Relaxed surfaces of CsAsSeS5 (P1)

Miller indices refer to the conventional cell with roughly a = 5.8 Å, b = 8.1 Å, c = 10.9 Å, alpha = 104.1°, beta = 96.6°, gamma = 104.1°. A slab's termination, or an adsorbate's site, needn't be the most stable one. Unless it was free, the lattice is the bulk crystal's, which may come from another functional.

A (01-1) slab (4 As, 4 Cs, 20 S and 4 Se atoms), relaxed in r2SCAN+rVV10 with the first 11 atoms held:
32
Lattice="5.8207 0 0 3.2543 11.4237 0 0 0 28.3331" pbc="T T F"
S 3.936 7.986 11.149
Se 3.236 10.811 12.43
S 4.625 5.165 12.616
S 6.685 5.096 12.724
Se 5.557 10.786 12.789
S 5.392 1.537 12.892
S 4.148 7.135 13.012
Cs 2.483 2.465 15.322
Cs 7.066 8.118 15.408
S 4.116 10.546 15.709
S 5.429 4.787 15.816
S 3.07 2.167 8.383
S 7.623 7.86 8.505
Cs 3.312 11.21 8.598
Cs 4.523 5.449 8.701
As 2.95 1.992 10.528
As 7.459 7.721 10.643
S 6.218 11.104 10.676
S 7.359 5.402 10.792
S 5.228 2.345 11.007
S 4.047 8.013 17.822
As 4.261 10.316 17.864
S 5.26 2.267 17.968
As 5.521 4.57 17.964
S 6.57 10.495 18.046
S 2.012 4.708 18.138
S 4.754 1.939 19.933
S 2.706 2.105 20.032
Se 3.661 7.605 19.951
S 6.863 10.016 20.023
S 2.308 4.121 20.092
Se 7.156 7.83 20.111

A (1-11) slab (6 As, 6 Cs, 30 S and 6 Se atoms), relaxed in r2SCAN+rVV10 with the first 22 atoms held:
48
Lattice="8.7291 0 0 2.8883 11.5217 0 0 0 31.3701" pbc="T T F"
S 8.421 0.244 12.905
S 3.427 1.274 12.972
Se 10.366 7.985 13.324
S 9.375 11.468 13.541
Cs 5.441 9.251 13.75
S 9.049 1.906 13.96
As 7.9 5.681 14.332
S 8.775 7.767 14.855
S 2.248 4.803 15.269
S 6.024 5.886 15.353
S 1.333 1.138 15.586
S 9.076 4.482 15.959
Cs 5.154 2.332 16.104
Se 2.861 6.665 16.347
As 10.694 10.343 16.612
S 8.629 0.949 17.051
S 5.12 9.485 17.62
S 8.855 10.515 17.687
Se 4.176 5.704 18.039
S 3.185 9.187 18.256
Cs 7.98 6.97 18.465
S 5.748 11.147 18.675
S 4.528 0.822 7.621
S 6.275 1.883 7.619
Se 7.836 10.381 8.632
S 6.332 3.566 8.833
As 5.381 8.118 9.529
S 6.257 10.193 10.17
S 8.637 7.251 10.299
S 7.437 3.153 10.526
S 3.671 7.934 10.797
S 6.731 6.786 10.896
Cs 2.638 4.608 11.515
Se 9.17 8.988 11.581
As 5.236 1.012 11.86
S 6.116 3.146 12.097
S 2.64 5.367 19.622
As 2.77 3.076 19.724
S 6.738 10.352 20.314
S 6.01 4.609 20.687
Cs 10.666 11.518 20.652
As 4.244 7.981 20.991
S 1.266 2.649 21.164
S 4.779 3.055 21.162
S 5.299 9.93 21.725
Se 5.852 6.312 22.115
S 2.587 8.274 22.31
Cs 2.584 5.011 23.222

A (1-11) slab (10 As, 10 Cs, 50 S and 10 Se atoms), relaxed in r2SCAN+rVV10 with the first 22 atoms held:
80
Lattice="8.7291 0 0 2.8883 11.5217 0 0 0 40.8001" pbc="T T F"
S 5.12 9.485 17.62
S 8.855 10.515 17.687
Se 4.176 5.704 18.039
S 3.185 9.187 18.256
Cs 7.98 6.97 18.465
S 5.748 11.147 18.675
As 1.71 3.401 19.047
S 2.585 5.487 19.57
S 4.788 2.522 19.984
S 8.563 3.605 20.068
S 6.761 10.379 20.301
S 2.887 2.201 20.674
Cs 7.693 0.052 20.819
Se 5.401 4.384 21.062
As 4.504 8.063 21.327
S 5.328 10.19 21.766
S 7.659 7.205 22.335
S 2.665 8.235 22.402
Se 6.716 3.423 22.754
S 5.725 6.906 22.971
Cs 1.791 4.689 23.18
S 8.287 8.866 23.39
S 4.577 0.876 7.659
S 6.32 1.937 7.674
Se 7.886 10.431 8.673
S 6.376 3.602 8.913
As 5.441 8.121 9.453
S 6.252 10.217 10.144
S 8.72 7.297 10.22
S 7.466 3.146 10.607
S 3.726 7.858 10.698
S 6.816 6.804 10.807
Se 9.267 9 11.538
Cs 2.668 4.565 11.558
As 5.245 1.003 11.98
S 6.138 3.137 12.171
S 8.446 0.26 12.942
S 3.465 1.311 13.127
Se 10.411 7.942 13.285
Cs 5.539 9.189 13.548
S 9.427 11.449 13.632
S 9.049 1.917 14.004
As 7.904 5.674 14.306
S 8.786 7.755 14.797
S 2.23 4.775 15.321
S 6.015 5.881 15.311
S 1.342 1.164 15.635
S 9.043 4.503 15.986
Cs 5.228 2.344 16.069
Se 2.86 6.656 16.344
As 10.696 10.358 16.61
S 8.624 0.951 17.09
As 4.19 1.162 23.808
S 5.145 3.221 24.319
S 2.298 1.434 24.797
S 7.172 0.097 24.87
S 9.278 8.113 25.03
Cs 4.41 9.349 25.371
S 8.118 11.448 25.493
Se 7.842 1.966 25.896
As 6.936 5.858 25.978
S 7.815 7.938 26.475
S 1.391 5.006 27.062
S 5.13 6.057 27.114
Se 0.599 1.103 27.507
S 8.169 4.629 27.585
Cs 4.339 2.598 27.846
S 1.983 6.593 28.249
S 7.856 0.682 29.136
As 11.001 9.925 29.256
S 3.003 5.748 29.834
S 2.519 0.104 30.131
Cs 7.072 6.978 30.076
As 9.265 3.396 30.425
S 9.549 9.403 30.719
S 4.276 10.016 30.673
S 1.582 5.304 31.255
Se 2.262 1.829 31.513
S 7.585 3.614 31.727
Cs 7.819 0.381 32.711

A (001) slab (4 As, 4 Cs, 20 S and 4 Se atoms), relaxed in r2SCAN+rVV10 with the first 16 atoms held:
32
Lattice="5.8207 0 0 -2.0125 7.8546 0 0 0 35.2633" pbc="T T F"
S 5.261 0.989 13.437
S -0.348 3.037 13.429
As 2.943 0.756 13.762
S 0.933 6.567 14.385
S 0.129 3.503 15.384
S 2.189 3.63 15.401
S 2.825 1.729 15.869
Cs 3.808 7.091 16.701
S 0.751 3.232 18.574
S 0.896 5.274 18.562
As 4.271 3.039 18.945
S 4.199 0.99 19.573
Se 3.628 6.092 20.579
Se 1.307 5.756 20.707
S 4.259 4.018 21.051
Cs 1.328 1.734 21.905
S 4.119 0.331 8.1
S 1.943 6.161 8.11
As -0.328 6.012 8.701
S -0.435 4.065 9.574
Se 1.028 1.355 10.069
Se 4.547 0.864 10.222
S -0.263 7.204 10.695
Cs 2.52 4.859 11.508
S 2.024 5.96 23.922
S 4.263 0.134 24.19
As -0.267 5.615 24.223
S -0.147 3.509 24.656
S 4.663 0.407 26.189
S 1.026 0.382 26.372
Cs 2.769 3.635 26.518
S -0.454 6.26 26.459

A (11-1) slab (6 As, 6 Cs, 30 S and 6 Se atoms), relaxed in r2SCAN+rVV10 with the first 18 atoms held:
48
Lattice="11.093 0 0 -5.405 10.4277 0 0 0 29.8722" pbc="T T F"
S 4.397 7.766 13.077
S 2.319 4.596 13.159
Se 4.448 9.965 13.483
S 9.373 2.675 13.67
As 0.431 8.23 13.844
S 1.132 10.395 14.306
S 5.286 3.708 14.442
Cs 2.879 0.862 14.649
S -0.42 2.831 15.259
Se 3.047 10.032 15.367
S -1.058 8.043 15.638
S -0.427 4.845 15.72
As 6.735 3.237 15.941
S 7.507 5.395 16.323
S 6.013 9.126 16.389
Cs 3.627 6.26 16.596
S 0.287 8.191 17.176
S -1.791 5.022 17.259
S 2.869 8.83 8.375
Cs 0.114 6.8 9.444
As 4.572 8.315 9.543
S 2.941 1.018 10.048
S 10.674 0.036 10.24
S -1.966 3.859 10.486
Cs 7.223 0.742 10.934
Se -3.841 10.061 11.158
S 3.932 2.174 11.438
S 3.233 7.719 11.381
S 3.459 4.198 11.468
As -0.418 3.083 11.753
S -0.967 8.732 12.257
S 0.475 5.117 12.438
Cs 7.72 6.033 12.946
S 5.241 3.151 17.734
Se 0.482 10.311 17.766
S 1.294 3.793 18.024
As -3.827 8.715 18.118
S 2.568 0.332 18.162
Cs 9.787 1.479 18.461
S 6.438 3.408 19.385
Se -1.118 10.401 19.479
As 2.536 3.078 19.632
S 6.09 5.33 20.069
S 5.926 9.208 20.086
S 2.808 5.224 20.493
Se 0.896 2.081 21.28
S -4.005 10.342 21.326
S 4.601 5.146 21.482

A (11-1) slab (10 As, 10 Cs, 50 S and 10 Se atoms), relaxed in r2SCAN+rVV10 with the first 18 atoms held:
80
Lattice="11.093 0 0 -5.405 10.4277 0 0 0 38.0712" pbc="T T F"
S 0.287 8.191 17.176
S -1.791 5.022 17.259
Se 0.337 10.39 17.583
S 5.263 3.101 17.77
As -3.679 8.656 17.944
S 2.427 0.393 18.405
S 1.176 4.134 18.541
Cs 9.862 1.287 18.748
S 6.563 3.257 19.358
Se 4.341 0.029 19.467
S 5.925 8.469 19.738
S 6.556 5.27 19.82
As 2.624 3.663 20.04
S 3.396 5.82 20.423
S 1.903 9.552 20.488
Cs -0.483 6.686 20.695
S -3.824 8.617 21.276
S 5.192 5.447 21.358
S 2.553 9.359 8.299
As 4.353 8.769 9.265
Cs -0.125 7.268 9.429
S 2.855 1.18 9.995
S 10.515 0.421 10.062
S -2.154 4.282 10.43
Se -4.059 10.31 11.024
Cs 7.138 1.087 11.053
S 3.237 8.043 11.214
S 3.408 4.332 11.392
S 3.79 2.292 11.456
As -0.602 3.395 11.61
S 0.411 5.368 12.317
S -1.03 9.108 12.332
S 4.609 8.071 12.732
S 2.243 4.781 13.035
Cs 7.749 6.351 13.127
S 9.198 2.972 13.536
Se 4.548 10.169 13.476
As 0.441 8.473 13.795
S 6.611 0.133 14.428
S 5.223 3.877 14.445
Cs 2.866 1.048 14.926
S -0.513 2.952 15.062
Se 3.162 10.032 15.358
S -1.019 8.133 15.584
S -0.476 4.924 15.676
As 6.681 3.317 15.921
S 6.06 9.091 16.318
S 7.465 5.446 16.447
Cs 3.663 6.31 16.84
Se 1.64 0.37 21.741
S 1.125 3.501 21.792
As 3.301 9.114 22.078
S 8.206 4.503 22.439
S 9.399 0.86 22.466
Cs 5.702 1.878 23.122
S 2.429 3.738 23.376
Se 0.178 0.461 23.576
S 2.304 5.77 23.758
S 1.85 8.973 23.87
As -1.464 4.039 23.989
S -0.829 6.216 24.448
Cs 6.582 6.971 24.854
S -2.28 10.033 24.875
S 0.996 5.914 25.34
S 3.163 8.572 25.406
S 8.121 3.736 25.734
S 4.292 4.396 25.949
Se 9.116 0.073 26.328
S 5.722 0.935 26.498
As -0.973 9.472 26.505
Cs 1.604 2.326 26.662
S -1.775 3.964 27.39
As 5.534 3.78 27.608
Se 7.359 0.415 27.862
S -2.031 5.909 28.057
S 5.783 5.965 28.397
S -2.211 10.118 28.482
Se 3.938 3.021 29.381
S 7.542 5.838 29.444
S 4.398 0.863 29.63

A (010) slab (4 As, 4 Cs, 20 S and 4 Se atoms), relaxed in r2SCAN+rVV10 with the first 16 atoms held:
32
Lattice="5.8207 0 0 1.2418 10.816 0 0 0 32.7934" pbc="T T F"
Se 3.79 4.51 13.082
Cs 6.291 8.731 13.227
Se 6.111 4.728 13.368
As 2.173 1.164 13.851
S 4.49 1.542 13.982
S 3.296 10.236 15.381
S 4.67 6.473 15.722
S 4.702 2.13 15.943
S 5.179 0.388 16.944
S 1.418 0.407 17.071
Cs 1.799 4.449 17.097
As 4.742 7.657 17.51
S 1.222 8.068 17.589
S 4.73 5.916 19.045
S 1.367 8.658 19.544
S 5.983 2.214 19.599
S 1.054 4.01 8.243
Cs 3.882 2.448 9.732
As 0.929 5.344 9.882
S 3.216 6.045 10.094
S 0.968 3.699 11.538
S 3.318 6.47 12.084
S 3.475 10.779 12.076
Cs 3.069 0.207 20.409
Se 1.808 6.833 20.757
Se 4.134 6.903 20.923
As 5.983 3.196 21.512
S 2.48 3.545 21.689
S 5.8 1.217 22.712
S 2.738 3.844 23.706
S 3.171 2.004 24.529
S 5.218 1.836 24.588

A (001) slab (4 As, 4 Cs, 20 S and 4 Se atoms), relaxed in r2SCAN+rVV10 with the first 16 atoms held:
32
Lattice="5.8207 0 0 -2.0125 7.8546 0 0 0 35.2277" pbc="T T F"
S 4.15 0.487 13.323
S 1.993 6.298 13.335
As -0.308 6.106 13.706
S -0.38 4.057 14.335
Se 1.061 1.305 15.34
Se 4.561 0.969 15.468
S -0.32 7.085 15.812
Cs 2.57 4.801 16.666
S 5.261 0.989 18.571
S -0.348 3.037 18.562
As 2.943 0.756 18.895
S 0.933 6.567 19.519
S 0.129 3.503 20.517
S 2.189 3.63 20.534
S 2.825 1.729 21.002
Cs 3.808 7.091 21.834
S 0.682 3.981 8.114
S 0.868 6.017 8.136
As 4.209 3.776 8.577
S 4.131 1.794 9.342
S 1.334 6.503 10.084
S 3.389 6.729 10.093
S 4.1 4.881 10.633
Cs 1.222 2.365 11.371
S 0.706 3.518 23.791
As 4.241 3.145 24.146
S 0.896 5.537 24.07
S 4.348 1.032 24.545
Se 1.207 5.824 26.25
S 4.124 3.665 26.411
Cs 1.408 1.357 26.467
Se 3.652 5.815 26.503

A (001) slab (4 As, 4 Cs, 20 S and 4 Se atoms), relaxed in r2SCAN+rVV10 with the first 16 atoms held:
32
Lattice="5.8207 0 0 -2.0125 7.8546 0 0 0 35.2277" pbc="T T F"
S 4.15 0.487 13.323
S 1.993 6.298 13.335
As -0.308 6.106 13.706
S -0.38 4.057 14.335
Se 1.061 1.305 15.34
Se 4.561 0.969 15.468
S -0.32 7.085 15.812
Cs 2.57 4.801 16.666
S 5.261 0.989 18.571
S -0.348 3.037 18.562
As 2.943 0.756 18.895
S 0.933 6.567 19.519
S 0.129 3.503 20.517
S 2.189 3.63 20.534
S 2.825 1.729 21.002
Cs 3.808 7.091 21.834
S 0.705 3.909 8.121
S 0.901 5.942 8.136
As 4.231 3.712 8.599
S 4.145 1.735 9.367
S 1.364 6.437 10.085
S 3.416 6.673 10.094
S 4.128 4.827 10.643
Cs 1.231 2.343 11.42
S 0.722 3.548 23.783
S 0.92 5.573 24.036
As 4.25 3.187 24.092
S 4.342 1.075 24.507
Se 1.18 5.91 26.205
S 4.097 3.719 26.342
Se 3.698 5.883 26.395
Cs 1.397 1.42 26.461

A (2-10) slab (8 As, 8 Cs, 40 S and 8 Se atoms), relaxed in r2SCAN+rVV10 with the first 27 atoms held:
64
Lattice="10.887 0 0 4.6302 15.1184 0 0 0 30.084" pbc="T T F"
S 10.536 8.448 12.129
S 3.961 8.184 12.635
S 4.57 10.15 12.658
S 5.637 7.129 13.221
S 4.308 1.137 13.251
As 2.562 2.668 13.299
S 3.731 4.434 13.585
Cs 8.109 10.821 13.687
S 8.079 4.45 14.05
Se 12.106 10.656 13.952
S 8.682 6.405 14.139
Se 9.94 3.33 14.585
As 11.335 13.988 14.795
S 13.067 12.442 14.852
S 7.889 0.645 15.01
S 5.383 6.83 15.247
Cs 12.211 6.812 15.163
S 1.314 0.381 15.516
S 1.923 2.347 15.539
S 6.291 8.452 16.132
S 7.62 14.445 16.102
As 4.545 9.983 16.18
S 5.715 11.749 16.466
Cs 5.462 3.017 16.568
Se 9.459 2.853 16.833
S 10.062 11.765 16.931
S 10.665 13.72 17.02
As 12.389 14.471 9.011
Se 14.286 11.294 9.062
S 14.511 13.464 9.172
S 1.478 0.883 9.549
S 8.482 1.318 9.474
S 1.012 2.87 9.462
S 3.415 0.433 10.169
As 5.404 10.544 10.48
S 10.818 12.164 10.978
S 6.315 12.368 11.008
Se 10.367 3.291 11.06
Cs 6.149 3.36 11.08
S 11.402 14.136 11.081
Se 12.645 11.097 11.671
As 9.474 6.626 11.913
S 11.235 5.091 12.061
S 8.014 14.818 12.106
Cs 14.823 14.716 12.408
Se 11.66 10.551 17.709
S 10.561 4.532 17.792
Cs 14.261 14.103 17.782
S 7.309 14.183 18.144
S 3.592 7.524 18.426
S 3.909 9.54 18.446
As 1.86 2.38 18.733
As 8.828 5.64 18.799
S 5.426 6.628 18.844
S 3.476 0.719 19.06
S 3.241 3.984 19.06
Cs 7.49 9.979 19.111
S 9.827 7.445 19.346
S 9.419 2.468 20.424
Se 0.65 2.04 20.911
S 8.95 4.394 20.871
S 5.27 6.042 20.87
Cs 12.34 5.913 21.185
S 4.69 7.577 21.946

A (2-10) slab (8 As, 8 Cs, 40 S and 8 Se atoms), relaxed in r2SCAN+rVV10 with the first 27 atoms held:
64
Lattice="10.887 0 0 4.6302 15.1184 0 0 0 30.084" pbc="T T F"
S 10.536 8.448 12.129
S 3.961 8.184 12.635
S 4.57 10.15 12.658
S 5.637 7.129 13.221
S 4.308 1.137 13.251
As 2.562 2.668 13.299
S 3.731 4.434 13.585
Cs 8.109 10.821 13.687
S 8.079 4.45 14.05
Se 12.106 10.656 13.952
S 8.682 6.405 14.139
Se 9.94 3.33 14.585
As 11.335 13.988 14.795
S 13.067 12.442 14.852
S 7.889 0.645 15.01
S 5.383 6.83 15.247
Cs 12.211 6.812 15.163
S 1.314 0.381 15.516
S 1.923 2.347 15.539
S 6.291 8.452 16.132
S 7.62 14.445 16.102
As 4.545 9.983 16.18
S 5.715 11.749 16.466
Cs 5.462 3.017 16.568
Se 9.459 2.853 16.833
S 10.062 11.765 16.931
S 10.665 13.72 17.02
Se 14.326 11.313 9.038
As 12.406 14.471 9.005
S 14.536 13.484 9.154
S 1.489 0.892 9.543
S 8.49 1.323 9.455
S 1.025 2.88 9.459
S 3.425 0.442 10.163
As 5.406 10.553 10.48
Se 10.372 3.299 11.049
S 10.809 12.183 10.992
S 6.325 12.37 11.023
Cs 6.151 3.355 11.087
S 11.422 14.147 11.077
Se 12.622 11.087 11.673
As 9.47 6.628 11.914
S 11.234 5.096 12.058
S 8.024 14.82 12.097
Cs 14.828 14.707 12.413
Se 11.681 10.523 17.614
S 10.562 4.534 17.789
Cs 14.26 14.104 17.779
S 7.307 14.182 18.143
S 3.594 7.533 18.435
S 3.936 9.547 18.45
As 1.857 2.384 18.727
As 8.822 5.646 18.781
S 5.412 6.625 18.851
S 3.469 0.72 19.06
S 3.242 3.982 19.069
Cs 7.512 10.003 19.096
S 9.819 7.447 19.343
S 9.4 2.458 20.396
S 8.917 4.379 20.846
Se 0.632 2.035 20.895
S 5.262 6.058 20.893
Cs 12.307 5.891 21.183
S 4.622 7.584 21.942

A (01-3) slab (8 As, 8 Cs, 40 S and 8 Se atoms), relaxed in r2SCAN+rVV10 with the first 43 atoms held:
64
Lattice="5.8207 0 0 1.4585 22.9718 0 0 0 35.1701" pbc="T T F"
S 1.62 6.075 13.535
S 2.38 14.295 13.53
S 2.321 17.664 13.48
S 1.501 2.714 13.573
Se 5.249 12.899 14.621
S 0.864 1.229 14.849
S 4.625 1.35 14.807
Se 1.749 12.657 14.887
As 1.619 4.533 15.014
As 2.392 16.119 14.967
Cs 3.258 8.939 15.283
Cs 3.942 20.525 15.252
S 3.936 4.471 15.409
S 4.693 16.115 15.385
S 4.148 2.649 16.341
S 4.838 14.298 16.317
S 6.129 10.656 17.027
S 6.189 7.287 17.076
S 6.767 18.677 17.12
S 6.887 22.039 17.081
Se 3.236 5.891 18.167
Se 5.557 5.649 18.433
S 6.131 17.192 18.395
S 4.071 17.313 18.353
As 6.201 9.111 18.513
As 6.885 20.496 18.56
Cs 1.245 1.931 18.829
Cs 1.929 13.517 18.798
S 2.681 9.107 18.931
S 3.382 20.435 18.955
S 2.825 7.289 19.864
S 3.594 18.612 19.887
S 4.176 0.278 20.623
S 4.116 3.647 20.573
S 4.875 15.03 20.628
S 4.755 11.669 20.666
Se 2.683 21.854 21.714
S 4.119 10.183 21.942
S 2.059 10.305 21.9
Se 5.003 21.612 21.98
As 4.188 2.102 22.06
As 4.873 13.488 22.107
Cs 5.737 6.508 22.345
Cs 5.452 0.082 8.383
S 3.953 21.493 9.594
S 2.64 1.83 9.676
Se 3.603 19.679 10.798
Se 6.813 19.875 11.01
As 2.571 0.243 11.151
S 4.868 0.224 11.682
Cs 4.443 4.104 12.021
Cs 5.303 16.421 12.044
S 6.581 21.366 12.602
S 0.659 2.123 22.464
S 1.359 13.435 22.545
S 0.812 0.307 23.384
S 1.562 11.598 23.427
S 2.871 7.76 23.977
S 2.702 4.425 24.302
As 2.975 6.358 25.575
S 2.171 3.039 25.713
S 5.946 3.151 25.897
S 5.29 6.391 25.939
S 5.59 4.76 27.136

A (01-3) slab (8 As, 8 Cs, 40 S and 8 Se atoms), relaxed in r2SCAN+rVV10 with the first 43 atoms held:
64
Lattice="5.8207 0 0 1.4585 22.9718 0 0 0 35.1701" pbc="T T F"
S 1.62 6.075 13.535
S 2.38 14.295 13.53
S 2.321 17.664 13.48
S 1.501 2.714 13.573
Se 5.249 12.899 14.621
S 0.864 1.229 14.849
S 4.625 1.35 14.807
Se 1.749 12.657 14.887
As 1.619 4.533 15.014
As 2.392 16.119 14.967
Cs 3.258 8.939 15.283
Cs 3.942 20.525 15.252
S 3.936 4.471 15.409
S 4.693 16.115 15.385
S 4.148 2.649 16.341
S 4.838 14.298 16.317
S 6.129 10.656 17.027
S 6.189 7.287 17.076
S 6.767 18.677 17.12
S 6.887 22.039 17.081
Se 3.236 5.891 18.167
Se 5.557 5.649 18.433
S 6.131 17.192 18.395
S 4.071 17.313 18.353
As 6.201 9.111 18.513
As 6.885 20.496 18.56
Cs 1.245 1.931 18.829
Cs 1.929 13.517 18.798
S 2.681 9.107 18.931
S 3.382 20.435 18.955
S 2.825 7.289 19.864
S 3.594 18.612 19.887
S 4.176 0.278 20.623
S 4.116 3.647 20.573
S 4.875 15.03 20.628
S 4.755 11.669 20.666
Se 2.683 21.854 21.714
S 4.119 10.183 21.942
S 2.059 10.305 21.9
Se 5.003 21.612 21.98
As 4.188 2.102 22.06
As 4.873 13.488 22.107
Cs 5.737 6.508 22.345
Cs 5.282 0.112 8.346
S 3.765 21.574 9.62
S 2.512 1.894 9.696
Se 3.591 19.757 10.861
Se 6.602 19.859 11.058
As 2.45 0.31 11.176
S 4.764 0.257 11.628
Cs 4.445 4.086 12.007
Cs 5.297 16.404 12.048
S 6.533 21.424 12.587
S 0.659 2.125 22.459
S 1.357 13.434 22.551
S 0.821 0.314 23.382
S 1.562 11.597 23.428
S 2.867 7.75 23.98
S 2.687 4.418 24.303
As 2.967 6.349 25.578
S 2.16 3.025 25.708
S 5.935 3.136 25.898
S 5.28 6.376 25.937
S 5.582 4.746 27.135

A (100) slab (4 As, 4 Cs, 20 S and 4 Se atoms), relaxed in r2SCAN+rVV10 with the first 16 atoms held:
32
Lattice="8.1084 0 0 -2.6627 10.5564 0 0 0 26.2122" pbc="T T F"
S 5.607 6.277 10.941
S 0.684 1.976 11.147
As 2.665 1.269 11.528
S -0.559 6.146 11.574
Cs 4.013 9.515 11.744
S 5.636 2.883 11.816
S 3.636 3.315 12.045
Se -0.194 8.157 12.482
S 2.315 0.522 13.73
S 2.579 6.742 13.862
As 4.547 6.017 14.313
S 4.246 0.38 14.43
Cs 0.479 3.709 14.442
Se -0.444 7.598 14.749
S 5.498 8.042 14.932
S 4.579 2.194 15.361
S 4.326 0.22 8.031
S 3.939 7.805 8.483
As 5.97 7.254 8.82
S 6.009 1.005 8.911
Se 0.985 8.978 9.224
Cs 2.024 4.932 9.352
S -1.212 9.317 9.474
S 5.819 2.913 9.734
S 7.359 0.773 16.443
As -1.566 10.304 16.653
S 4.578 5.569 16.802
Cs 2.538 8.613 17.128
S 4.14 1.702 17.353
S 2.105 1.712 17.582
S 6.242 6.42 17.625
Se -2.118 8.471 18.499

A (20-1) slab (8 As, 8 Cs, 40 S and 8 Se atoms), relaxed in r2SCAN+rVV10 with the first 27 atoms held:
64
Lattice="8.1084 0 0 1.3382 20.8144 0 0 0 29.5897" pbc="T T F"
S 0.684 3.222 12.462
S 5.636 4.275 12.865
As 2.665 2.643 13.017
S 3.636 4.752 12.97
S 1.583 12.734 13.241
S 1.916 14.73 13.656
Cs 6.675 0.473 13.84
S 2.579 8.539 13.81
S 1.499 17.953 13.927
As 4.547 7.96 14.437
Se 7.664 9.6 14.437
S 5.498 10.078 14.495
S 3.442 17.994 14.573
Se 3.807 20.175 14.913
Cs 0.479 5.77 15.177
S 2.315 2.508 15.339
S 4.685 13.861 15.271
S 1.528 14.914 15.675
As 6.666 13.282 15.827
S 7.637 15.391 15.78
S 4.246 2.558 16.05
S 4.579 4.554 16.466
Cs 2.568 11.112 16.65
S 6.58 19.178 16.619
S 4.162 7.777 16.737
Se 3.556 20.239 17.247
S 1.39 20.717 17.305
S 3.692 8 8.497
S 6.093 10.176 8.621
As 5.811 7.86 8.717
Se 8.153 10.743 9.14
Cs 1.94 5.352 9.849
S 4.323 0.695 9.932
S 5.702 13.349 10.113
As 7.783 13.048 10.201
S 6.007 1.686 10.568
S 5.819 3.746 10.851
S 5.731 7.351 10.993
Cs 3.727 10.508 11.118
S 7.935 18.768 11.169
S 7.692 7.466 11.605
As 1.854 18.318 11.619
Se 5 20.086 11.561
S 2.805 20.48 11.736
Se 7.949 9.648 12.048
S 7.751 12.653 12.543
Cs 5.974 16 12.512
S 6.018 8.094 17.512
As 8.47 18.708 17.602
Cs 4.47 16.476 17.749
S 7.371 3.548 17.751
Se 6.106 10.157 18.115
S 6.317 13.25 18.159
As 1.113 2.677 18.336
S 4.137 4.647 18.506
S 2.099 4.802 18.698
S 8.161 12.998 19.008
Cs 5.15 1.206 19.244
S 0.986 14.847 19.195
S 8.471 19.253 20.051
S 6.806 16.886 20.438
S 2.075 20.297 20.481
Se 0.564 1.694 20.668
S 8.293 15.68 20.917

A (20-1) slab (8 As, 8 Cs, 40 S and 8 Se atoms), relaxed in r2SCAN+rVV10 with the first 27 atoms held:
64
Lattice="8.1084 0 0 1.3382 20.8144 0 0 0 29.5897" pbc="T T F"
S 0.684 3.222 12.462
S 5.636 4.275 12.865
As 2.665 2.643 13.017
S 3.636 4.752 12.97
S 1.583 12.734 13.241
S 1.916 14.73 13.656
Cs 6.675 0.473 13.84
S 2.579 8.539 13.81
S 1.499 17.953 13.927
As 4.547 7.96 14.437
Se 7.664 9.6 14.437
S 5.498 10.078 14.495
S 3.442 17.994 14.573
Se 3.807 20.175 14.913
Cs 0.479 5.77 15.177
S 2.315 2.508 15.339
S 4.685 13.861 15.271
S 1.528 14.914 15.675
As 6.666 13.282 15.827
S 7.637 15.391 15.78
S 4.246 2.558 16.05
S 4.579 4.554 16.466
Cs 2.568 11.112 16.65
S 6.58 19.178 16.619
S 4.162 7.777 16.737
Se 3.556 20.239 17.247
S 1.39 20.717 17.305
S 3.699 7.998 8.477
S 6.08 10.187 8.604
As 5.817 7.872 8.718
Se 8.139 10.788 9.087
S 4.318 0.701 9.933
Cs 1.942 5.363 9.854
S 5.689 13.35 10.127
As 7.773 13.052 10.195
S 6.006 1.686 10.566
S 5.819 3.745 10.851
S 5.71 7.354 10.991
Cs 3.711 10.508 11.109
S 7.926 18.767 11.176
S 7.665 7.446 11.623
As 1.847 18.318 11.618
Se 4.995 20.088 11.558
S 2.801 20.479 11.737
Se 7.946 9.625 12.066
S 7.753 12.645 12.539
Cs 5.974 15.988 12.521
S 6.036 7.989 17.517
As 8.471 18.707 17.595
S 7.371 3.539 17.748
Cs 4.479 16.471 17.754
Se 6.291 10.085 17.933
S 6.306 13.277 18.151
As 1.116 2.675 18.334
S 4.137 4.644 18.506
S 2.099 4.799 18.696
S 8.157 13.01 18.984
Cs 5.158 1.189 19.236
S 0.967 14.857 19.205
S 8.491 19.241 20.054
S 6.812 16.932 20.458
S 2.092 20.3 20.476
Se 0.568 1.696 20.666
S 8.248 15.664 20.936

A (-111) slab (6 As, 6 Cs, 30 S and 6 Se atoms), relaxed in r2SCAN+rVV10 with the first 16 atoms held:
48
Lattice="8.7291 0 0 -0.762 11.7206 0 0 0 30.033" pbc="T T F"
Se 4.176 10.633 12.825
As 5.266 2.958 12.88
S 3.427 3.926 13.38
S 0.32 5.095 13.459
S 3.347 0.016 13.909
S 8.421 3.26 14.169
Cs 5.154 7.074 14.389
S 6.487 3.595 14.786
S 1.333 5.948 15.041
As 1.71 10.077 15.277
Se 6.163 0.561 15.682
S -0.166 11.019 15.718
S -0.1 7.015 16.064
S 4.788 10.308 16.54
Cs 2.553 2.446 16.694
S 2.887 10.673 17.208
As 2.605 0.641 8.217
Se 1.352 9.87 8.253
S 6.45 2.854 8.703
S 0.91 1.481 9.159
S 5.97 0.95 9.316
S -0.616 9.801 9.251
S 4.044 1.086 10.047
Cs 2.465 4.526 10.061
S 7.41 3.756 10.283
As 7.942 7.845 10.483
Se 2.961 9.934 10.888
S 6.076 8.443 11.341
S 5.965 4.643 11.453
S 2.404 7.899 11.647
Cs 7.838 11.644 12.187
S 0.505 8.193 12.385
As 7.694 5.397 17.483
Se 7.277 1.775 17.554
S 5.856 6.39 17.967
S 5.55 2.532 18.521
S 2.639 7.74 18.496
Cs 7.85 9.262 18.649
S 2.054 5.839 19.092
S 0.05 5.91 19.532
Se -0.029 1.036 19.657
As 4.216 0.325 19.982
S 3.536 8.645 20.15
S 2.725 1.821 20.483
S 2.318 10.121 20.895
Cs 4.987 4.668 20.996
S 6.667 11.604 21.046
S 5.756 0.817 21.73
